Relaxed structures: Fm-3m SrSe(100) on P-3m1 La2O2Se(01-11)

8 cells of SrSe(100) on 5 of La2O2Se(01-11), with [01-3] along [10-1-1]; the film is strained by +3.0% and +0.9% in the plane and −0.4% along its normal. The learned potential PET-MAD placed the film on the substrate, for up to three pairs of terminations. DFT then relaxed up to 6 Å on each side of the interface, with the rest of the substrate held and the rest of the film rigid, and the same atoms of each slab alone.

The interface (60 La, 60 O, 78 Se and 48 Sr atoms), relaxed in r2SCAN+rVV10:
246
Lattice="6.111 7.9754 0 -14.259 7.9754 0 0 0 50.4" pbc="T T F"
O -4.077 3.3 7.588
O -0.003 3.3 7.588
O -10.188 11.276 7.588
O -6.114 11.276 7.588
O -2.04 11.276 7.588
La -2.043 2.239 8.112
Se -10.187 7.755 8.072
Se -6.113 7.755 8.072
Se -2.039 7.755 8.072
Se 2.035 7.754 8.072
La -12.228 10.214 8.112
La -8.154 10.214 8.112
La -4.08 10.214 8.112
La -0.006 10.214 8.112
Se -8.15 15.73 8.072
La -8.15 5.404 8.498
La -4.076 5.404 8.498
La -0.002 5.404 8.498
La 4.072 5.404 8.498
La -6.113 13.379 8.498
O -6.111 4.385 9.266
O -2.038 4.385 9.266
O 2.037 4.385 9.266
O -8.149 12.36 9.266
O -4.074 12.36 9.266
O -2.039 1.717 10.455
O -12.224 9.692 10.455
O -8.15 9.692 10.455
O -4.076 9.692 10.455
O -0.002 9.692 10.455
La -0.004 0.635 11.208
La -10.189 8.611 11.208
La -6.115 8.611 11.208
La -2.041 8.611 11.208
La 2.033 8.611 11.208
Se -8.15 6.25 11.403
Se -4.076 6.25 11.403
Se -0.002 6.25 11.403
Se 4.072 6.25 11.403
Se -6.113 14.226 11.403
La -6.112 3.863 11.57
La -2.038 3.863 11.57
La 2.036 3.863 11.57
La -8.149 11.839 11.57
La -4.075 11.839 11.57
O -4.074 2.789 12.293
O 0 2.789 12.293
O -10.185 10.764 12.293
O -6.111 10.764 12.293
O -2.037 10.764 12.293
O 0 0.161 13.62
O -10.185 8.137 13.62
O -6.111 8.137 13.62
O -2.037 8.137 13.62
O 2.037 8.137 13.62
La -12.222 7.051 14.396
La -8.148 7.051 14.396
La -4.074 7.051 14.396
La 0 7.051 14.396
La 4.074 7.051 14.396
Se -6.111 4.683 14.539
Se -2.037 4.683 14.539
Se 2.037 4.682 14.539
Se -8.148 12.658 14.539
Se -4.074 12.658 14.539
La -4.074 2.314 14.682
La 0 2.314 14.682
La -10.185 10.289 14.682
La -6.111 10.289 14.682
La -2.037 10.289 14.682
O -2.037 1.228 15.458
O -12.222 9.204 15.458
O -8.148 9.204 15.458
O -4.074 9.204 15.458
O 0 9.204 15.458
O -8.148 6.576 16.784
O -4.074 6.576 16.784
O 0 6.576 16.784
O 4.074 6.576 16.784
O -6.111 14.551 16.784
La -6.111 5.49 17.56
La -2.037 5.49 17.56
La 2.037 5.49 17.56
La -8.148 13.466 17.56
La -4.074 13.466 17.56
Se -4.074 3.122 17.703
Se 0 3.122 17.703
Se -10.185 11.097 17.703
Se -6.111 11.097 17.703
Se -2.037 11.097 17.703
La -12.222 8.728 17.846
La -8.148 8.728 17.846
La -4.074 8.728 17.846
La 0 8.728 17.846
La 4.074 8.728 17.846
O -10.185 7.643 18.622
O -6.111 7.643 18.622
O -2.037 7.643 18.622
O 2.037 7.643 18.622
O -8.148 15.618 18.622
O -6.087 5.006 19.904
O -8.17 13.006 19.945
O -4.064 13.014 19.918
O -2.036 4.997 19.959
O 2.027 5.01 19.968
La -4.1 3.914 20.68
La -0.005 3.917 20.736
La -10.156 11.901 20.742
La -6.121 11.946 20.7
La -2.023 11.925 20.671
Se 0.004 9.492 20.848
Se -4.056 9.563 20.79
Se -2.077 1.575 20.928
Se -12.204 9.54 20.904
Se -8.142 9.538 20.897
La -6.073 7.218 20.986
La -8.209 15.188 21.012
La -10.133 7.113 21.065
La -2.034 7.126 21.05
La 2.017 7.127 21.055
O -7.994 6.127 21.716
O -6.206 14.167 21.706
O -4.117 6.042 21.801
O 0 6.025 21.842
O 4.064 6.1 21.827
O -1.885 11.282 22.965
O -6.231 11.406 23.039
O -4.153 3.385 23.053
O -10.078 11.417 23.096
O -4.02 12.824 23.106
O -0.034 3.421 23.163
La -4.053 10.487 23.558
La -0.039 10.192 23.804
La -12.169 10.304 23.834
La -2.179 2.45 23.895
La -8.122 5.537 23.997
Se -2.158 7.912 23.999
La -8.087 10.464 23.991
La -5.992 13.679 23.96
La -4.253 5.545 24.124
Se -6.055 8.121 24.138
Se -0.077 0.16 24.24
La 4.136 5.606 24.231
Se 1.971 7.857 24.231
Se -10.034 8.027 24.23
La -0.038 5.458 24.25
O -2.199 4.634 24.796
O -6.262 4.283 24.873
O 2.262 4.288 24.942
O -7.983 12.738 24.868
Se -3.969 12.38 26.58
Se -3.718 2.524 27.172
Sr -7.274 13.34 27.246
Sr -9.159 7.558 27.257
Sr -4.891 9.301 27.29
Se -8.022 10.36 27.279
Sr -0.616 11.593 27.273
Sr -0.758 1.353 27.395
Se 0.139 4.54 27.415
Sr -2.675 5.521 27.364
Se -5.743 6.444 27.421
Se 4.157 6.436 27.421
Sr 1.267 7.618 27.372
Se -12.092 8.499 27.375
Se -1.706 8.655 27.435
Sr -11.243 11.542 27.353
Se -0.832 1.495 30.445
Sr -3.857 2.536 30.389
Sr -5.893 6.497 30.434
Se -9 7.436 30.375
Sr -12.045 8.466 30.426
Sr -1.812 8.527 30.437
Se -4.909 9.519 30.387
Sr -7.986 10.447 30.392
Se -0.831 11.528 30.421
Sr -3.888 12.456 30.405
Se -6.931 13.421 30.377
Sr 0.19 4.519 30.461
Se -2.833 5.51 30.457
Sr 4.247 6.471 30.467
Se 1.241 7.522 30.457
Se -11.027 11.464 30.452
Sr -0.825 1.508 33.53
Se -3.881 2.506 33.53
Se 0.194 4.499 33.53
Sr -2.862 5.496 33.53
Se -5.918 6.493 33.53
Se 4.268 6.493 33.53
Sr -8.973 7.49 33.53
Sr 1.212 7.49 33.53
Se -12.029 8.487 33.53
Se -1.843 8.487 33.53
Sr -4.899 9.484 33.53
Se -7.955 10.481 33.53
Sr -11.01 11.478 33.53
Sr -0.825 11.478 33.53
Se -3.881 12.475 33.53
Sr -6.936 13.472 33.53
Se -0.825 1.508 36.643
Sr -3.881 2.506 36.643
Sr 0.194 4.499 36.643
Se -2.862 5.496 36.643
Sr -5.918 6.493 36.643
Sr 4.268 6.493 36.643
Se -8.973 7.49 36.643
Se 1.212 7.49 36.643
Sr -12.029 8.487 36.643
Sr -1.843 8.487 36.643
Se -4.899 9.484 36.643
Sr -7.955 10.481 36.643
Se -11.01 11.478 36.643
Se -0.825 11.478 36.643
Sr -3.881 12.475 36.643
Se -6.936 13.472 36.643
Se -3.88 2.506 39.738
Se 0.194 4.5 39.738
Se -5.917 6.494 39.738
Se 4.268 6.494 39.738
Se -12.028 8.488 39.738
Se -1.843 8.488 39.738
Se -7.954 10.482 39.738
Se -3.88 12.476 39.738
Sr -0.816 1.511 39.763
Sr -2.853 5.499 39.763
Sr -8.964 7.492 39.763
Sr 1.221 7.492 39.763
Sr -4.89 9.486 39.763
Sr -11.001 11.48 39.763
Sr -0.816 11.48 39.763
Sr -6.927 13.474 39.763
Sr -3.877 2.505 42.779
Sr 0.197 4.499 42.779
Sr -5.914 6.493 42.779
Sr 4.271 6.493 42.779
Sr -12.025 8.487 42.779
Sr -1.84 8.487 42.779
Sr -7.951 10.481 42.779
Sr -3.877 12.475 42.779
Se -0.823 1.509 42.862
Se -2.86 5.496 42.862
Se -8.971 7.49 42.862
Se 1.214 7.49 42.862
Se -4.897 9.484 42.862
Se -11.008 11.478 42.862
Se -0.823 11.478 42.862
Se -6.934 13.472 42.862

The strained slab of Fm-3m SrSe(100) alone (48 Se and 48 Sr atoms), relaxed in r2SCAN+rVV10:
96
Lattice="6.111 7.9754 0 -14.259 7.9754 0 0 0 28.8" pbc="T T F"
Se -3.881 2.547 6.625
Se 0.193 4.54 6.625
Se -5.918 6.534 6.625
Se 4.267 6.534 6.625
Se -12.029 8.528 6.625
Se -1.844 8.528 6.625
Se -7.955 10.522 6.625
Se -3.881 12.516 6.625
Sr -0.825 1.549 6.708
Sr -2.862 5.537 6.708
Sr -8.973 7.53 6.708
Sr 1.212 7.53 6.708
Sr -4.899 9.524 6.708
Sr -11.01 11.518 6.708
Sr -0.825 11.518 6.708
Sr -6.936 13.512 6.708
Se -0.827 1.55 9.748
Sr -3.881 2.546 9.723
Sr 0.193 4.54 9.723
Se -2.864 5.538 9.748
Sr -5.918 6.534 9.723
Sr 4.267 6.534 9.723
Se -8.975 7.532 9.748
Se 1.21 7.532 9.748
Sr -12.029 8.528 9.723
Sr -1.844 8.528 9.723
Se -4.901 9.525 9.748
Sr -7.955 10.521 9.723
Se -11.012 11.519 9.748
Se -0.827 11.519 9.748
Sr -3.881 12.515 9.723
Se -6.938 13.513 9.748
Sr -0.828 1.55 12.843
Se -3.884 2.547 12.843
Se 0.19 4.541 12.843
Sr -2.865 5.537 12.843
Se -5.921 6.534 12.843
Se 4.264 6.534 12.843
Sr -8.976 7.531 12.843
Sr 1.209 7.531 12.843
Se -12.032 8.528 12.843
Se -1.847 8.528 12.843
Sr -4.902 9.525 12.843
Se -7.958 10.522 12.843
Sr -11.013 11.519 12.843
Sr -0.828 11.519 12.843
Se -3.884 12.516 12.843
Sr -6.939 13.513 12.843
Se -0.828 1.55 15.956
Sr -3.884 2.547 15.956
Sr 0.19 4.541 15.956
Se -2.865 5.537 15.956
Sr -5.921 6.534 15.956
Sr 4.264 6.534 15.956
Se -8.976 7.531 15.956
Se 1.209 7.531 15.956
Sr -12.032 8.528 15.956
Sr -1.847 8.528 15.956
Se -4.902 9.525 15.956
Sr -7.958 10.522 15.956
Se -11.013 11.519 15.956
Se -0.828 11.519 15.956
Sr -3.884 12.516 15.956
Se -6.939 13.513 15.956
Sr -0.819 1.552 19.076
Se -3.883 2.548 19.051
Se 0.191 4.542 19.051
Sr -2.856 5.54 19.076
Se -5.92 6.535 19.051
Se 4.265 6.535 19.051
Sr -8.967 7.534 19.076
Sr 1.218 7.534 19.076
Se -12.031 8.529 19.051
Se -1.846 8.529 19.051
Sr -4.893 9.528 19.076
Se -7.957 10.523 19.051
Sr -11.004 11.521 19.076
Sr -0.819 11.521 19.076
Se -3.883 12.517 19.051
Sr -6.93 13.515 19.076
Sr -3.88 2.547 22.092
Sr 0.194 4.54 22.092
Sr -5.917 6.534 22.092
Sr 4.268 6.534 22.092
Sr -12.028 8.528 22.092
Sr -1.843 8.528 22.092
Sr -7.954 10.522 22.092
Sr -3.88 12.516 22.092
Se -0.826 1.55 22.175
Se -2.863 5.538 22.175
Se -8.974 7.532 22.175
Se 1.211 7.532 22.175
Se -4.9 9.525 22.175
Se -11.011 11.519 22.175
Se -0.826 11.519 22.175
Se -6.937 13.513 22.175
